Relaxed surfaces of MgCdCl4 (R-3m)

Miller indices refer to the conventional cell with roughly a = 3.7 Å, c = 34.4 Å. A slab's termination, or an adsorbate's site, needn't be the most stable one. Unless it was free, the lattice is the bulk crystal's, which may come from another functional.

A (0001) slab (1 Cd, 4 Cl and 1 Mg atoms), relaxed in r2SCAN+rVV10 with the first 2 atoms held:
6
Lattice="3.7232 0 0 -1.8616 3.2244 0 0 0 23.056" pbc="T T F"
Cl 0 2.15 9.852
Cl 0 0 12.877
Cl 0 0 7.186
Mg 1.862 1.075 8.52
Cd 0 2.15 14.372
Cl 1.862 1.075 15.87

A (0 1 -1 14) slab (6 Cd, 24 Cl and 6 Mg atoms), relaxed in r2SCAN+rVV10:
36
Lattice="3.7232 0 0 0 19.0608 0 0 0 27.9556" pbc="T T F"
Cl 0 17.974 7.283
Cd 1.862 17.29 8.806
Cl 1.862 5.857 8.85
Cl 1.862 14.671 8.974
Cl 1.862 9.084 9.381
Mg 0 7.565 9.465
Cl 0 3.313 10.7
Cl 0 17.302 10.703
Cd 0 14.662 10.835
Cl 0 12.013 11.045
Mg 1.862 4.956 11.156
Cl 0 6.592 11.693
Cl 1.862 0.83 12.578
Cl 1.862 14.664 12.672
Cd 1.862 12.019 12.886
Mg 0 2.47 13.048
Cl 1.862 9.401 13.211
Cl 1.862 4.105 13.498
Cl 0 17.383 14.457
Cl 0 12.088 14.745
Mg 1.862 19.018 14.907
Cd 0 9.469 15.07
Cl 0 6.824 15.283
Cl 0 1.598 15.378
Cl 1.862 14.897 16.263
Mg 0 16.533 16.8
Cl 1.862 9.475 16.91
Cd 1.862 6.826 17.12
Cl 1.862 4.186 17.253
Cl 1.862 18.175 17.256
Mg 1.862 13.924 18.49
Cl 0 12.404 18.575
Cl 0 6.818 18.982
Cl 0 15.631 19.105
Cd 0 4.198 19.15
Cl 1.862 3.515 20.673

A (1 0 -1 10) slab (5 Cd, 20 Cl and 5 Mg atoms), relaxed in r2SCAN+rVV10:
30
Lattice="3.7232 0 0 0 15.8877 0 0 0 27.2624" pbc="T T F"
Cl 0 9.113 7.579
Cl 1.862 15.323 8.537
Cl 1.862 2.94 8.566
Cd 0 1.05 8.937
Mg 1.862 9.446 9.058
Cl 1.862 11.817 9.654
Cl 0 9.125 10.834
Cl 0 5.378 10.968
Cd 1.862 3.539 11.119
Mg 0 11.547 11.348
Cl 0 1.705 11.445
Cl 0 13.974 11.935
Cl 1.862 11.301 13.036
Cl 1.862 7.579 13.518
Cd 0 5.763 13.631
Mg 1.862 13.706 13.631
Cl 1.862 3.947 13.744
Cl 1.862 0.224 14.227
Cl 0 13.439 15.327
Cl 0 9.82 15.817
Mg 0 15.866 15.914
Cd 1.862 7.986 16.143
Cl 0 6.147 16.295
Cl 0 2.4 16.429
Cl 1.862 15.596 17.609
Mg 1.862 2.079 18.205
Cd 0 10.475 18.325
Cl 1.862 8.586 18.696
Cl 1.862 12.089 18.725
Cl 0 2.413 19.683

A (0 1 -1 11) slab (5 Cd, 20 Cl and 5 Mg atoms), relaxed in r2SCAN+rVV10 with the first 11 atoms held:
30
Lattice="3.7232 0 0 1.8616 16.6336 0 0 0 27.0891" pbc="T T F"
Cl 3.723 14.941 11.726
Cl 3.723 6.357 12.22
Mg 1.862 8.058 12.41
Cl 3.723 9.758 12.601
Cl 3.723 1.174 13.095
Cd 1.862 15.229 13.545
Cl 1.862 12.649 13.994
Cl 1.862 4.066 14.488
Mg 3.723 5.766 14.679
Cl 1.862 7.466 14.869
Cl 3.723 15.516 15.363
Cl 1.862 3.857 7.368
Cd 3.723 3.334 8.954
Cl 3.723 0.744 9.405
Cl 1.862 11.786 9.917
Cl 1.862 8.508 9.954
Mg 3.723 10.301 10.233
Cl 1.862 3.536 10.835
Cd 1.862 0.928 11.254
Cd 3.723 12.897 15.841
Cl 3.723 10.3 16.299
Cl 3.723 1.874 16.602
Mg 1.862 3.568 16.922
Cl 3.723 5.266 17.129
Cl 1.862 13.124 17.684
Cd 1.862 10.551 18.184
Mg 3.723 1.192 18.929
Cl 3.723 16.329 19.196
Cl 1.862 2.97 19.322
Cl 3.723 10.049 19.775
